Relaxed crystal structures

Gd2PtAl4Si2 (I4/mmm), relaxed in r2SCAN:
{"group": "I4/mmm", "cell": {"a": 4.198, "c": 19.472}, "sites": [["Gd", "4e", 0, 0, 0.1878], ["Pt", "2a", 0, 0, 0], ["Al", "8g", 0, 0.5, 0.0712], ["Si", "4e", 0, 0, 0.3407]]}

LaIrAl4Si2 (P4/mmm), relaxed in r2SCAN:
{"group": "P4/mmm", "cell": {"a": 4.261, "c": 8.056}, "sites": [["La", "1b", 0, 0, 0.5], ["Ir", "1a", 0, 0, 0], ["Al", "4i", 0, 0.5, 0.1655], ["Si", "2h", 0.5, 0.5, 0.3565]]}

RuAl3Si2 (I4cm), relaxed in r2SCAN:
{"group": "I4cm", "cell": {"a": 6.201, "c": 9.661}, "sites": [["Ru", "4a", 0, 0, 0.25], ["Al", "4a", 0, 0, 0.0043], ["Si", "8c", 0.1424, 0.6424, 0.1484], ["Al", "8c", 0.1567, 0.6567, 0.8605]]}

ThAlGeSi (P-3m1), relaxed in r2SCAN:
{"group": "P-3m1", "cell": {"a": 4.204, "c": 11.129}, "sites": [["Th", "2c", 0, 0, 0.3286], ["Al", "2d", "1/3", "2/3", 0.9154], ["Ge", "2d", "1/3", "2/3", 0.1467], ["Si", "2d", "1/3", "2/3", 0.5005]]}

ThAlGeSi (P-3m1), relaxed in r2SCAN:
{"group": "P-3m1", "cell": {"a": 4.322, "c": 10.762}, "sites": [["Th", "2c", 0, 0, 0.3171], ["Al", "2d", "1/3", "2/3", 0.9105], ["Si", "2d", "1/3", "2/3", 0.1425], ["Ge", "2d", "1/3", "2/3", 0.5032]]}
